Relaxed structures from a DFT study of the gas-phase oxidative addition Ru(CO)4 + Si2H6 → Ru(SiH3)2(CO)4

They can include metastable forms and fragments. Learned potentials proposed many of the starting structures.

A free molecule (4 C, 6 H, 4 O, 1 Ru and 2 Si atoms, singlet), relaxed in ωB97X-D3(BJ):
17
pbc="F F F"
Ru -0.46 -0.247 -0.548
C 0.466 -1.905 -0.172
O 1.033 -2.856 0.089
C -1.028 1.604 -0.497
O -1.323 2.7 -0.435
C -0.168 -0.295 -2.49
O 0.04 -0.307 -3.607
C -2.266 -1.01 -0.408
O -3.307 -1.446 -0.284
Si -0.396 -0.025 1.889
H 0.944 -0.36 2.446
H -0.715 1.357 2.34
H -1.37 -0.93 2.566
Si 1.756 0.754 -0.27
H 1.765 1.81 0.782
H 2.785 -0.248 0.12
H 2.246 1.404 -1.52
